Relaxed structures from a DFT study of B on C's site at the Si core of the Frank partial of vacancy type in SiC (P63mc)

They can include metastable forms and reference structures, such as a clean host or a free molecule. Learned potentials proposed many of the starting structures, and made any amorphous part.

The defect in the dipole's cell (BC359Si360, charge -1), relaxed in r2SCAN:
720
Lattice="15.9459 -19.0004 0.0069 16.0182 19.0004 0.1043 0 0 12.3107" pbc="T T T"
Si 19.47 -8.438 0.048
C 14.194 -6.487 0.049
C 21.249 -9.003 0.051
C 19.475 -6.553 0.071
Si 15.98 -5.93 0.068
Si 21.23 -5.873 0.075
C 16.028 -4.06 0.104
C 21.241 -4.014 0.094
C 10.708 -3.706 0.067
Si 17.793 -3.438 0.11
Si 12.548 -3.335 0.103
C 17.869 -1.566 0.149
C 8.989 2.863 0.119
Si 21.254 3.988 0.146
C 10.688 5.603 0.116
Si 7.117 5.744 0.066
C 16.01 5.93 0.123
C 21.276 5.853 0.105
Si 12.458 6.374 0.119
Si 17.771 6.57 0.114
C 7.126 7.65 0.064
C 12.468 8.252 0.096
C 17.767 8.464 0.09
Si 10.659 8.68 0.087
Si 15.991 9.079 0.09
C 10.662 10.56 0.065
C 12.691 -1.51 0.186
Si 10.98 -0.87 0.235
Si 16.133 -0.935 0.16
Si 21.359 -0.919 0.151
C 16.125 0.93 0.192
Si 14.391 1.55 0.207
Si 19.554 1.548 0.224
C 14.294 3.409 0.162
C 19.495 3.421 0.156
Si 10.734 3.744 0.154
Si 16.034 4.056 0.152
C 11.043 0.918 0.294
C 21.293 0.915 0.308
Si 9.223 1.023 0.398
Si 6.353 0.231 1.222
C 4.493 -0.357 1.343
B 25.273 0.454 1.322
C 7.997 -3.315 1.405
C 2.627 -2.901 1.442
Si 4.455 -2.305 1.416
Si 0.789 0.324 1.423
C 16.785 -16.752 1.467
C 18.618 -14.201 1.518
C 13.242 -14.024 1.499
Si 15.034 -13.482 1.511
Si 20.405 -13.52 1.547
C 15.045 -11.564 1.542
C 9.73 -11.093 1.517
Si 13.286 -10.82 1.535
C 7.944 -8.383 1.5
Si 11.513 -8.145 1.537
C 6.164 -5.672 1.475
Si 7.969 -5.222 1.46
Si 24.188 -1.116 1.55
C 30.902 -0.305 1.535
Si 27.226 0.529 1.474
C 6.349 2.284 1.478
Si 2.663 2.877 1.467
C 20.4 -11.591 1.574
Si 18.606 -10.998 1.561
C 18.595 -9.1 1.581
C 13.265 -8.927 1.554
C 23.922 -8.753 1.601
Si 16.828 -8.457 1.576
Si 22.114 -8.313 1.596
C 16.84 -6.569 1.604
C 22.109 -6.451 1.611
C 11.518 -6.262 1.555
Si 18.607 -5.94 1.614
Si 13.338 -5.831 1.591
Si 23.857 -5.724 1.602
C 18.64 -4.068 1.643
C 13.396 -3.982 1.638
C 23.825 -3.916 1.601
Si 15.181 -3.418 1.649
Si 20.393 -3.409 1.642
Si 9.816 -3.01 1.609
Si 25.47 -2.979 1.596
C 29.111 -2.933 1.566
C 27.391 2.549 1.559
Si 29.194 3.038 1.572
Si 8.037 3.306 1.631
Si 23.886 3.794 1.575
C 8.029 5.216 1.618
C 23.932 5.65 1.586
Si 25.754 6.005 1.6
Si 9.777 6.095 1.646
Si 20.416 6.508 1.642
C 9.797 7.978 1.628
Si 7.981 8.371 1.605
C 15.122 8.422 1.633
C 20.416 8.393 1.62
Si 23.993 8.725 1.607
Si 13.328 8.942 1.631
Si 18.655 9.077 1.624
C 13.317 10.841 1.607
C 18.64 10.977 1.605
Si 11.508 11.301 1.602
Si 22.201 11.417 1.6
Si 16.856 11.634 1.603
C 11.494 13.214 1.589
C 16.84 13.556 1.582
Si 13.213 14.093 1.58
Si 18.636 14.175 1.574
Si 14.971 16.758 1.553
C 15.276 -1.554 1.697
C 20.482 -1.55 1.683
Si 13.55 -0.915 1.724
Si 18.73 -0.939 1.693
C 18.694 0.926 1.748
Si 16.96 1.561 1.729
C 11.679 3.32 1.705
C 16.896 3.438 1.695
C 22.095 3.359 1.689
Si 13.411 3.989 1.696
Si 18.644 4.053 1.69
C 13.371 5.84 1.662
C 18.641 5.931 1.657
Si 15.126 6.536 1.657
C 9.95 -1.179 1.803
C 13.568 0.926 1.756
Si 11.829 1.506 1.807
Si 22.181 1.511 1.907
C 8.764 -0.068 2.046
C 7.281 -0.558 2.61
Si 7.179 -2.509 2.899
Si 3.565 0.305 2.916
Si 24.478 1.28 2.859
C 14.047 -16.688 3.003
Si 15.873 -16.097 3.012
C 15.915 -14.17 3.046
Si 12.382 -13.293 3.041
Si 8.846 -7.847 3.038
C 8.831 -5.946 3.017
Si 5.311 -4.946 3.006
C 5.345 -3.002 2.966
C 1.721 -0.324 2.952
C 3.587 2.237 2.998
Si 5.403 2.907 3.026
Si 17.712 -13.556 3.061
C 17.717 -11.637 3.093
C 12.385 -11.378 3.069
Si 15.942 -10.968 3.087
Si 21.263 -10.889 3.122
Si 10.636 -10.567 3.059
C 15.934 -9.073 3.109
C 21.249 -9.003 3.131
C 10.599 -8.673 3.07
Si 14.177 -8.365 3.1
Si 19.47 -8.438 3.127
Si 24.797 -8.044 3.141
C 14.194 -6.487 3.127
C 24.798 -6.177 3.14
Si 15.98 -5.93 3.146
Si 10.66 -5.57 3.094
Si 26.517 -5.261 3.133
C 10.708 -3.706 3.144
Si 22.979 -3.328 3.14
C 26.489 -3.335 3.127
Si 28.158 -2.324 3.099
C 23.125 -1.447 3.125
C 28.097 -0.269 3.051
Si 29.966 0.355 3.076
C 24.699 3.118 3.108
Si 26.542 3.325 3.102
C 5.383 4.869 3.079
C 26.604 5.257 3.135
Si 7.117 5.744 3.143
Si 23.076 6.33 3.137
C 7.126 7.65 3.142
C 23.075 8.208 3.144
C 10.662 10.56 3.143
C 21.303 10.849 3.142
C 15.972 10.982 3.146
Si 14.172 11.554 3.142
Si 19.537 11.587 3.14
C 14.145 13.494 3.122
C 19.527 13.508 3.118
Si 15.926 14.189 3.117
C 15.904 16.117 3.095
Si 17.726 16.751 3.083
C 19.475 -6.553 3.15
Si 21.23 -5.873 3.153
C 16.028 -4.06 3.183
C 21.241 -4.012 3.175
Si 17.792 -3.439 3.188
Si 12.548 -3.335 3.181
C 17.869 -1.566 3.228
Si 16.132 -0.935 3.239
Si 21.347 -0.92 3.232
C 8.989 2.863 3.196
C 14.294 3.409 3.24
C 19.492 3.421 3.233
Si 10.734 3.744 3.231
Si 21.253 3.987 3.221
Si 16.033 4.056 3.23
C 10.688 5.603 3.193
C 16.01 5.93 3.2
C 21.275 5.852 3.182
Si 12.458 6.374 3.196
Si 17.771 6.57 3.192
C 12.468 8.252 3.174
C 17.767 8.464 3.167
Si 10.659 8.68 3.164
Si 21.321 8.957 3.154
Si 15.991 9.079 3.168
C 12.691 -1.51 3.264
Si 10.981 -0.87 3.313
C 16.124 0.93 3.27
Si 14.39 1.55 3.284
Si 19.533 1.547 3.3
C 11.043 0.918 3.372
C 21.254 0.908 3.386
Si 9.223 1.023 3.475
Si 6.354 0.231 4.3
C 4.493 -0.357 4.421
C 16.784 -16.753 4.545
Si 7.969 -5.222 4.538
C 7.997 -3.315 4.482
C 2.627 -2.901 4.52
Si 4.455 -2.305 4.493
Si 0.79 0.323 4.502
C 25.257 0.456 4.454
Si 2.663 2.877 4.545
C 18.618 -14.201 4.597
C 13.233 -14.035 4.576
Si 15.03 -13.488 4.589
Si 20.405 -13.52 4.625
C 15.041 -11.568 4.619
C 9.73 -11.093 4.594
Si 18.606 -10.998 4.639
Si 13.285 -10.821 4.613
C 13.264 -8.927 4.632
C 7.944 -8.383 4.577
Si 11.512 -8.145 4.615
C 11.518 -6.262 4.633
C 6.164 -5.672 4.552
C 29.11 -2.935 4.644
Si 24.216 -1.099 4.615
C 30.903 -0.305 4.617
Si 27.183 0.526 4.552
C 6.349 2.284 4.556
C 27.365 2.521 4.636
Si 29.184 3.025 4.648
Si 14.97 16.756 4.631
C 20.4 -11.592 4.652
C 18.596 -9.099 4.659
C 23.923 -8.752 4.679
Si 16.828 -8.457 4.655
Si 22.116 -8.31 4.674
C 16.841 -6.569 4.682
C 22.114 -6.444 4.689
Si 18.607 -5.939 4.692
Si 13.338 -5.831 4.669
Si 23.864 -5.715 4.679
C 18.64 -4.067 4.722
C 13.396 -3.982 4.716
C 23.84 -3.899 4.678
Si 15.181 -3.417 4.727
Si 20.392 -3.408 4.722
Si 9.816 -3.01 4.686
Si 25.489 -2.972 4.667
Si 8.038 3.306 4.709
Si 23.88 3.808 4.652
C 8.029 5.216 4.695
C 23.93 5.658 4.67
C 13.371 5.84 4.74
C 18.64 5.932 4.734
Si 25.753 6.006 4.676
Si 9.777 6.095 4.724
Si 15.125 6.536 4.735
Si 20.416 6.508 4.719
C 9.796 7.978 4.706
Si 7.981 8.371 4.683
C 15.122 8.422 4.711
C 20.416 8.393 4.697
Si 23.993 8.725 4.684
Si 13.328 8.942 4.708
Si 18.654 9.077 4.701
C 13.317 10.841 4.685
C 18.64 10.977 4.683
Si 11.508 11.3 4.679
Si 22.201 11.417 4.678
Si 16.856 11.634 4.68
C 11.493 13.214 4.667
C 16.84 13.556 4.659
Si 13.214 14.091 4.658
Si 18.636 14.174 4.652
C 15.276 -1.553 4.776
C 20.479 -1.549 4.766
Si 13.55 -0.915 4.801
Si 18.727 -0.938 4.774
C 13.568 0.927 4.834
C 18.688 0.927 4.831
Si 16.956 1.561 4.81
C 11.679 3.32 4.782
C 16.894 3.439 4.773
C 22.094 3.359 4.764
Si 13.411 3.989 4.774
Si 18.643 4.054 4.766
C 9.95 -1.179 4.881
Si 11.829 1.506 4.885
Si 22.174 1.508 4.946
C 8.764 -0.068 5.123
C 7.282 -0.558 5.688
Si 24.481 1.273 5.919
C 5.345 -3.002 6.043
Si 7.179 -2.509 5.976
C 1.722 -0.325 6.03
Si 3.565 0.305 5.993
C 14.041 -16.692 6.08
Si 15.871 -16.099 6.089
C 15.913 -14.173 6.123
Si 17.711 -13.557 6.139
Si 12.38 -13.298 6.119
C 12.382 -11.381 6.147
Si 10.635 -10.567 6.136
C 10.599 -8.674 6.147
Si 8.846 -7.846 6.116
C 8.831 -5.946 6.095
Si 5.311 -4.946 6.083
C 28.064 -0.271 6.118
Si 29.96 0.354 6.149
C 3.587 2.237 6.076
Si 5.403 2.907 6.103
C 17.716 -11.638 6.171
Si 15.94 -10.97 6.164
Si 21.263 -10.888 6.199
C 15.934 -9.074 6.186
C 21.25 -9.001 6.208
Si 14.176 -8.365 6.178
Si 19.471 -8.436 6.204
Si 24.797 -8.043 6.219
C 14.194 -6.487 6.205
C 19.478 -6.55 6.227
C 24.798 -6.175 6.218
Si 15.98 -5.929 6.224
Si 21.234 -5.868 6.23
Si 10.66 -5.57 6.172
Si 26.518 -5.265 6.212
C 10.708 -3.706 6.222
Si 22.99 -3.318 6.215
C 26.489 -3.336 6.205
Si 28.156 -2.331 6.177
C 23.15 -1.426 6.192
C 24.695 3.096 6.172
Si 26.541 3.323 6.184
C 5.383 4.869 6.157
C 26.6 5.25 6.212
Si 7.117 5.744 6.221
Si 23.073 6.334 6.215
C 7.126 7.65 6.22
C 23.074 8.21 6.223
C 17.767 8.464 6.245
Si 10.659 8.681 6.242
Si 21.32 8.958 6.232
Si 15.99 9.078 6.245
C 10.662 10.561 6.221
C 21.302 10.85 6.219
C 15.972 10.981 6.224
Si 14.172 11.553 6.219
Si 19.537 11.587 6.217
C 14.145 13.493 6.2
C 19.527 13.508 6.195
Si 15.926 14.188 6.195
C 15.903 16.116 6.173
Si 17.726 16.751 6.16
C 16.027 -4.059 6.261
C 21.25 -4.004 6.251
Si 17.792 -3.438 6.267
Si 12.548 -3.335 6.259
C 17.868 -1.566 6.308
C 12.691 -1.51 6.342
Si 16.131 -0.935 6.317
Si 21.356 -0.915 6.306
C 16.122 0.93 6.35
C 8.989 2.863 6.274
C 14.293 3.41 6.318
C 19.492 3.422 6.31
Si 10.734 3.744 6.309
Si 21.251 3.987 6.297
Si 16.033 4.056 6.308
C 10.688 5.603 6.271
C 16.009 5.93 6.278
C 21.274 5.853 6.259
Si 12.458 6.374 6.274
Si 17.77 6.571 6.269
C 12.467 8.252 6.252
Si 10.98 -0.87 6.391
C 11.043 0.918 6.45
Si 14.389 1.55 6.363
Si 19.541 1.549 6.375
C 21.274 0.916 6.452
Si 9.223 1.023 6.553
Si 6.354 0.231 7.377
C 4.494 -0.357 7.498
C 25.261 0.46 7.498
C 16.783 -16.753 7.622
C 6.164 -5.672 7.63
Si 7.969 -5.222 7.616
C 7.997 -3.315 7.56
C 2.628 -2.902 7.597
Si 4.455 -2.305 7.571
Si 0.788 0.323 7.578
Si 27.185 0.528 7.633
C 6.349 2.284 7.633
Si 2.662 2.876 7.623
C 18.617 -14.202 7.674
C 13.232 -14.036 7.654
Si 15.029 -13.489 7.667
Si 20.405 -13.52 7.702
C 15.04 -11.569 7.697
C 20.4 -11.591 7.729
C 9.729 -11.095 7.672
Si 18.606 -10.998 7.716
Si 13.284 -10.822 7.69
C 18.596 -9.098 7.736
C 13.264 -8.928 7.709
Si 16.828 -8.457 7.732
C 7.944 -8.381 7.655
Si 11.512 -8.145 7.693
C 11.518 -6.262 7.711
Si 13.338 -5.831 7.746
Si 25.493 -2.974 7.749
C 29.108 -2.934 7.721
Si 24.224 -1.1 7.697
C 30.896 -0.307 7.69
C 27.365 2.522 7.716
Si 29.184 3.024 7.728
Si 23.877 3.802 7.728
C 23.93 5.652 7.741
C 11.493 13.215 7.745
C 16.84 13.555 7.737
Si 13.214 14.09 7.736
Si 18.637 14.174 7.73
Si 14.969 16.755 7.708
C 23.923 -8.752 7.756
Si 22.117 -8.308 7.751
C 16.842 -6.568 7.759
C 22.115 -6.441 7.766
Si 18.609 -5.937 7.769
Si 23.864 -5.712 7.757
C 18.644 -4.065 7.798
C 13.396 -3.982 7.793
C 23.842 -3.894 7.755
Si 15.181 -3.417 7.805
Si 20.396 -3.405 7.799
Si 9.816 -3.01 7.764
C 20.488 -1.545 7.84
Si 18.731 -0.937 7.849
Si 8.038 3.306 7.787
C 16.895 3.439 7.85
C 22.091 3.361 7.842
Si 18.643 4.055 7.844
C 8.029 5.216 7.773
C 13.371 5.84 7.818
C 18.639 5.932 7.812
Si 25.752 6.004 7.755
Si 9.777 6.096 7.801
Si 15.125 6.536 7.813
Si 20.414 6.509 7.796
C 9.796 7.979 7.783
Si 7.981 8.372 7.761
C 15.122 8.422 7.789
C 20.415 8.393 7.775
Si 23.992 8.728 7.762
Si 13.328 8.942 7.786
Si 18.654 9.078 7.779
C 13.317 10.841 7.763
C 18.64 10.977 7.76
Si 11.508 11.3 7.757
Si 22.201 11.418 7.756
Si 16.856 11.634 7.758
C 15.275 -1.553 7.854
Si 13.549 -0.915 7.88
C 13.567 0.927 7.912
C 18.695 0.928 7.905
Si 16.96 1.561 7.886
C 11.679 3.32 7.86
Si 13.411 3.989 7.852
C 9.949 -1.179 7.959
Si 11.828 1.506 7.963
Si 22.169 1.512 8.029
C 8.764 -0.068 8.201
C 7.282 -0.558 8.765
Si 24.487 1.274 8.978
C 5.345 -3.002 9.121
Si 7.179 -2.509 9.054
C 1.723 -0.325 9.105
Si 3.566 0.305 9.069
C 14.041 -16.692 9.158
Si 15.871 -16.099 9.167
C 15.913 -14.173 9.201
Si 17.711 -13.557 9.216
Si 12.379 -13.297 9.199
C 17.716 -11.638 9.248
C 12.382 -11.381 9.225
Si 15.94 -10.97 9.241
Si 10.635 -10.567 9.214
C 10.599 -8.674 9.225
Si 8.846 -7.846 9.194
C 8.831 -5.946 9.173
Si 10.66 -5.57 9.249
Si 5.311 -4.946 9.161
C 28.064 -0.27 9.194
Si 29.961 0.354 9.227
C 3.587 2.237 9.152
Si 5.403 2.907 9.181
C 24.695 3.097 9.242
C 5.383 4.869 9.234
C 15.904 16.116 9.249
Si 17.726 16.751 9.237
Si 21.263 -10.888 9.276
C 15.934 -9.074 9.263
C 21.25 -9.001 9.284
Si 14.176 -8.365 9.255
Si 19.472 -8.436 9.281
Si 24.797 -8.043 9.296
C 14.194 -6.487 9.282
C 19.478 -6.549 9.305
C 24.798 -6.175 9.294
Si 15.98 -5.929 9.301
Si 21.235 -5.867 9.309
Si 26.518 -5.264 9.292
C 16.028 -4.059 9.337
C 21.25 -4.003 9.329
C 10.708 -3.706 9.3
Si 17.793 -3.438 9.343
Si 12.548 -3.335 9.336
Si 22.991 -3.317 9.296
C 26.489 -3.335 9.287
Si 28.156 -2.33 9.256
C 23.153 -1.424 9.269
Si 26.541 3.323 9.267
C 26.6 5.25 9.29
C 10.688 5.603 9.349
Si 7.117 5.744 9.299
C 21.274 5.856 9.335
Si 23.072 6.337 9.29
Si 17.771 6.57 9.347
C 7.126 7.651 9.297
C 23.074 8.212 9.298
C 12.467 8.252 9.329
C 17.767 8.464 9.323
Si 10.659 8.681 9.32
Si 21.32 8.959 9.309
Si 15.991 9.078 9.323
C 10.662 10.561 9.299
C 21.302 10.85 9.297
C 15.973 10.981 9.301
Si 14.172 11.553 9.297
Si 19.536 11.588 9.295
C 14.146 13.493 9.278
C 19.527 13.508 9.273
Si 15.926 14.188 9.272
C 17.87 -1.565 9.383
C 12.69 -1.51 9.42
Si 16.133 -0.935 9.394
Si 21.359 -0.913 9.385
C 16.126 0.93 9.427
Si 14.391 1.55 9.441
C 8.989 2.863 9.352
C 14.294 3.41 9.395
C 19.491 3.423 9.387
Si 10.734 3.745 9.387
Si 21.249 3.992 9.377
Si 16.034 4.056 9.386
C 16.01 5.93 9.356
Si 12.458 6.374 9.352
Si 10.98 -0.87 9.469
C 11.042 0.918 9.527
C 21.276 0.917 9.532
Si 19.543 1.55 9.453
Si 9.223 1.023 9.631
Si 6.354 0.231 10.455
C 25.257 0.461 10.538
C 7.997 -3.315 10.638
Si 4.455 -2.305 10.649
C 4.493 -0.357 10.576
C 16.786 -16.752 10.699
C 13.233 -14.035 10.732
Si 15.03 -13.488 10.745
C 9.73 -11.093 10.749
C 7.944 -8.383 10.732
C 6.164 -5.672 10.708
Si 7.969 -5.222 10.694
C 2.627 -2.901 10.675
Si 0.792 0.323 10.652
Si 27.184 0.527 10.717
C 6.349 2.284 10.711
Si 2.663 2.877 10.7
C 18.618 -14.201 10.751
Si 20.405 -13.52 10.779
C 15.041 -11.568 10.775
C 20.4 -11.591 10.806
Si 18.606 -10.998 10.793
Si 13.284 -10.821 10.768
C 18.596 -9.099 10.813
C 13.264 -8.927 10.786
C 23.923 -8.752 10.834
Si 16.828 -8.457 10.809
Si 22.116 -8.309 10.829
Si 11.512 -8.145 10.77
C 16.841 -6.568 10.836
C 22.115 -6.444 10.844
C 11.518 -6.262 10.788
Si 18.608 -5.938 10.847
Si 13.338 -5.831 10.824
Si 23.864 -5.715 10.835
C 23.842 -3.9 10.832
Si 9.816 -3.01 10.842
Si 25.49 -2.97 10.832
C 29.111 -2.935 10.798
Si 24.22 -1.095 10.786
C 30.909 -0.305 10.762
C 27.366 2.521 10.794
Si 29.185 3.025 10.808
Si 23.876 3.813 10.801
C 23.928 5.662 10.812
Si 25.752 6.006 10.834
Si 7.981 8.371 10.838
Si 23.993 8.726 10.839
C 13.317 10.841 10.84
C 18.64 10.977 10.838
Si 11.508 11.301 10.836
Si 22.201 11.417 10.834
Si 16.856 11.634 10.836
C 11.493 13.215 10.824
C 16.84 13.556 10.815
Si 13.214 14.091 10.813
Si 18.636 14.174 10.807
Si 14.972 16.756 10.785
C 18.642 -4.066 10.875
C 13.396 -3.982 10.871
Si 15.181 -3.418 10.882
Si 20.394 -3.406 10.876
C 15.275 -1.554 10.93
C 20.484 -1.545 10.915
Si 18.731 -0.938 10.926
Si 8.037 3.306 10.864
C 11.68 3.32 10.938
C 16.896 3.438 10.928
C 22.089 3.368 10.917
Si 13.411 3.989 10.929
Si 18.645 4.054 10.923
C 8.029 5.216 10.85
C 13.371 5.84 10.895
C 18.641 5.932 10.89
Si 9.777 6.096 10.879
Si 15.126 6.536 10.891
Si 20.416 6.508 10.875
C 9.796 7.978 10.861
C 15.122 8.423 10.867
C 20.416 8.393 10.853
Si 13.328 8.942 10.864
Si 18.655 9.078 10.857
C 9.949 -1.179 11.037
Si 13.55 -0.915 10.957
C 13.568 0.926 10.989
C 18.7 0.928 10.985
Si 11.829 1.506 11.04
Si 16.964 1.561 10.965
Si 22.179 1.517 11.106
C 8.764 -0.068 11.279
C 7.281 -0.558 11.843
Si 24.473 1.292 12.025
Si 7.179 -2.509 12.132
Si 3.565 0.305 12.148
C 14.049 -16.688 12.234
Si 15.874 -16.097 12.244
Si 5.311 -4.946 12.239
C 5.345 -3.002 12.199
C 1.721 -0.324 12.184
C 3.587 2.237 12.23
C 15.916 -14.17 12.278
Si 17.712 -13.556 12.293
Si 12.382 -13.294 12.277
C 17.717 -11.637 12.325
C 12.384 -11.378 12.302
Si 15.942 -10.968 12.319
Si 10.636 -10.566 12.292
C 15.934 -9.073 12.34
C 10.599 -8.673 12.302
Si 14.177 -8.365 12.333
Si 8.846 -7.847 12.272
C 8.831 -5.946 12.25
Si 10.66 -5.57 12.327
Si 28.161 -2.321 12.333
C 23.128 -1.458 12.34
C 28.113 -0.27 12.258
Si 29.972 0.353 12.296
Si 5.403 2.907 12.258
C 24.695 3.124 12.301
Si 26.542 3.325 12.346
C 5.383 4.869 12.311
Si 15.926 14.189 12.35
C 15.904 16.117 12.327
Si 17.726 16.751 12.315
Si 21.263 -10.889 12.354
Si 24.797 -8.043 12.374
C 24.798 -6.177 12.373
Si 26.516 -5.259 12.371
Si 22.98 -3.331 12.37
C 26.489 -3.332 12.366
C 26.603 5.256 12.367
Si 23.075 6.331 12.37
C 23.075 8.209 12.377
Si 21.321 8.957 12.388
C 21.302 10.849 12.375
C 15.972 10.982 12.379
Si 14.172 11.554 12.375
Si 19.537 11.587 12.373
C 14.146 13.494 12.355
C 19.527 13.508 12.351
